Relaxed surfaces of PdIn3Na3O8 (C2/m)

Miller indices refer to the conventional cell with roughly a = 11.1 Å, b = 6.4 Å, c = 6.6 Å, beta = 124.2°. A slab's termination, or an adsorbate's site, needn't be the most stable one. Unless it was free, the lattice is the bulk crystal's, which may come from another functional.

A (001) slab (12 In, 12 Na, 32 O and 4 Pd atoms), relaxed in r2SCAN:
60
Lattice="6.3576 0 0 0 11.0916 0 0 0 25.7385" pbc="T T F"
Na 1.601 0.795 7.709
Na 1.669 6.553 7.675
Na 6.141 3.637 7.773
O 0.025 1.751 9.027
O 3.133 1.864 9.014
O 1.625 4.658 8.968
O 0.088 7.391 9.009
O 4.952 10.258 9.049
O 4.655 4.63 9.05
O 3.184 7.218 9.052
O 1.484 10.219 9.081
In 4.794 8.327 9.986
Pd 3.169 5.528 10.136
In 6.33 5.563 10.12
In 3.235 11.081 10.077
Pd 0.022 0.002 10.175
In 4.742 2.737 10.191
In 1.582 2.768 10.215
In 1.64 8.331 10.194
O 6.343 3.744 11.248
O 1.662 6.388 11.232
O 4.661 6.412 11.197
O 3.249 9.268 11.206
O 1.578 0.859 11.263
O 4.848 0.867 11.257
O 3.162 3.799 11.31
O 0.013 9.364 11.277
Na 6.25 7.486 12.842
Na 3.071 1.836 12.896
Na 4.757 4.637 12.862
Na 1.578 4.685 12.877
Na 1.592 10.224 12.888
Na 4.771 10.189 12.85
O 6.341 5.523 14.429
O 0.07 0.054 14.532
O 1.483 2.91 14.541
O 4.841 2.934 14.506
O 3.165 5.578 14.491
O 1.669 8.455 14.481
O 4.756 8.463 14.476
O 3.191 11.05 14.462
In 4.819 0.991 15.544
In 1.563 6.585 15.548
In 4.761 6.554 15.523
In 3.151 3.759 15.618
Pd 6.348 3.794 15.602
Pd 3.201 9.32 15.563
In 0.056 9.332 15.662
In 1.615 0.995 15.752
O 3.266 1.931 16.73
O 0.006 2.104 16.687
O 1.476 4.692 16.688
O 6.312 7.457 16.725
O 3.203 7.571 16.712
O 1.773 10.155 16.689
O 4.663 10.195 16.657
O 4.804 4.664 16.771
Na 2.962 5.685 17.966
Na 4.78 8.527 18.03
Na 4.848 2.768 18.063

A (001) slab (6 In, 6 Na, 16 O and 2 Pd atoms), relaxed in r2SCAN with the first 11 atoms held:
30
Lattice="6.3576 0 0 -3.1788 5.5458 0 0 0 24.1507" pbc="T T F"
Pd 0 0 10.14
In 3.179 0 10.14
In -1.589 2.773 10.14
In 1.589 2.773 10.14
O 1.507 0.868 11.24
O 4.851 0.868 11.24
O 0 3.718 11.242
O 3.179 3.824 11.281
Na 3.179 1.888 12.869
Na -1.589 4.661 12.869
Na 1.589 4.661 12.869
Na 1.568 0.903 7.613
Na 4.789 0.903 7.613
Na 0 3.726 7.611
O 0 1.839 8.879
O 3.179 1.821 8.933
O -1.641 4.657 8.96
O 1.641 4.657 8.96
O 0 5.53 14.284
O -1.553 2.874 14.358
O 1.553 2.874 14.358
O 3.179 5.516 14.468
Pd 0 3.742 15.383
In 1.583 0.982 15.564
In 4.775 0.982 15.564
In 3.179 3.731 15.689
O 0 2.103 16.451
O -1.397 4.591 16.462
O 1.397 4.591 16.462
O 3.179 1.866 16.572

A (100) slab (9 In, 9 Na, 24 O and 3 Pd atoms), relaxed in r2SCAN with the first 15 atoms held:
45
Lattice="6.3576 0 0 0 6.6379 0 0 0 26.5256" pbc="T T F"
O 1.672 4.881 11.971
O 4.685 4.881 11.971
Na 0 0.164 12.059
O 1.672 2.085 12.147
O 4.685 2.085 12.147
In 0 3.483 12.059
Pd 3.179 3.483 12.059
O 3.179 3.443 14.124
O 0 3.35 14.189
In 1.589 1.906 14.339
In 4.768 1.906 14.339
Na 1.589 5.225 14.339
Na 4.768 5.225 14.339
O 3.179 0.461 14.489
O 0 0.369 14.555
Na 3.179 3.31 7.178
O 1.507 1.359 7.394
O 4.851 1.359 7.394
In 3.179 0.075 7.533
Pd 0 0.059 7.597
O 1.536 5.307 7.6
O 4.822 5.307 7.6
O 0 6.61 9.566
O 3.179 6.512 9.672
Na 1.616 1.762 9.769
Na 4.741 1.762 9.769
In 1.616 5.033 9.76
In 4.741 5.033 9.76
O 0 3.629 9.922
O 3.179 3.507 10.01
Pd 0 0.323 16.61
O 1.509 1.718 16.556
O 4.849 1.718 16.556
Na 3.179 3.628 16.552
In 3.179 0.334 16.66
O 1.504 5.577 16.677
O 4.854 5.577 16.677
O 0 0.236 18.63
O 3.179 3.86 18.826
In 1.575 5.265 18.822
In 4.782 5.265 18.822
O 3.179 0.108 18.89
Na 1.525 2.114 18.917
Na 4.833 2.114 18.917
O 0 4.033 19.388

A (11-1) slab (9 In, 9 Na, 24 O and 3 Pd atoms), relaxed in r2SCAN with the first 15 atoms held:
45
Lattice="6.3923 0 0 0.0454 6.5603 0 0 0 26.652" pbc="T T F"
O 4.655 1.634 12.039
O 1.66 1.658 12
Pd 3.162 3.059 12.119
In 6.358 3.059 12.119
Na 3.184 6.339 12.119
Na 6.38 6.339 12.119
O 1.668 4.484 12.198
O 4.663 4.46 12.237
O 3.158 3.107 14.175
O 6.328 3.166 14.269
Na 4.72 1.308 14.414
In 1.546 4.588 14.414
In 4.742 4.588 14.414
O 3.157 6.01 14.559
O 6.327 6.069 14.652
O 4.925 5.167 7.247
Na 3.273 3.29 7.529
Na 6.375 3.314 7.532
O 1.541 5.104 7.473
O 1.54 1.304 7.611
O 4.843 1.327 7.637
In 3.245 6.397 7.642
Pd 6.416 6.466 7.606
O 0.007 0.038 9.648
O 3.161 0.077 9.752
In 1.597 1.537 9.816
In 4.763 1.534 9.833
O 6.389 2.938 9.937
Na 1.604 4.781 9.86
O 3.167 3.011 10.038
O 1.432 4.687 16.634
O 4.811 4.705 16.589
Na 3.069 2.829 16.698
Na 6.307 2.845 16.743
In 3.133 6.1 16.748
Pd 6.326 6.112 16.704
O 1.376 0.922 16.806
O 4.795 0.964 16.777
O 6.319 6.179 18.704
O 3.102 6.265 18.938
In 1.473 1.104 18.986
In 4.663 1.184 18.988
O 3.021 2.499 18.984
Na 1.473 4.318 19.193
O 6.312 2.398 19.312

A (11-2) slab (12 In, 12 Na, 32 O and 4 Pd atoms), relaxed in r2SCAN with the first 26 atoms held:
60
Lattice="6.3923 0 0 3.2069 10.658 0 0 0 25.7321" pbc="T T F"
In 1.501 1.185 10.717
In 4.697 1.185 10.717
Na 3.104 6.514 10.717
Na 6.3 6.514 10.717
O 6.32 10.404 11.139
O 9.49 10.498 11.198
O 4.784 4.874 11.587
O 7.78 4.869 11.633
In 3.082 3.554 12.129
Pd 6.278 3.554 12.129
Na 7.881 8.883 12.129
O 4.776 2.238 12.626
O 1.379 2.234 12.672
O 6.273 7.268 13.061
O 3.051 7.361 13.119
Na 3.059 0.593 13.542
Na 6.255 0.593 13.542
In 4.662 5.922 13.542
In 7.859 5.922 13.542
O 6.274 4.483 13.965
O 3.052 4.577 14.024
O 7.946 9.611 14.412
O 4.549 9.606 14.458
Na 1.444 2.962 14.955
Pd 3.047 8.291 14.955
In 6.243 8.291 14.955
O 3.075 8.351 7.398
O 6.368 8.521 7.551
In 4.73 7.118 7.841
Na 3.104 1.557 8.026
In 7.919 6.973 7.951
Na 6.354 1.582 8.072
O 6.261 5.711 8.062
O 3.197 5.806 8.527
O 1.586 0.154 8.77
O 4.672 0.175 8.759
Na 4.77 4.321 9.298
In 3.129 9.421 9.262
Pd 6.327 9.462 9.296
O 4.867 8.179 9.789
O 7.787 8.163 9.872
O 3.118 2.544 10.176
O 6.278 2.641 10.264
O 4.546 6.96 15.538
O 7.935 6.966 15.471
O 6.221 1.297 15.813
O 3.002 1.448 15.896
Na 6.193 5.205 16.273
Na 3.029 5.26 16.298
In 1.402 0.007 16.447
In 7.845 10.612 16.498
O 3.047 9.167 16.778
O 6.2 9.296 16.849
O 1.473 3.791 17.109
O 4.536 3.858 17.347
Pd 3.029 2.518 17.542
In 6.191 2.511 17.587
Na 4.631 7.92 17.745
O 1.532 1.336 18.159
O 4.496 1.313 18.159
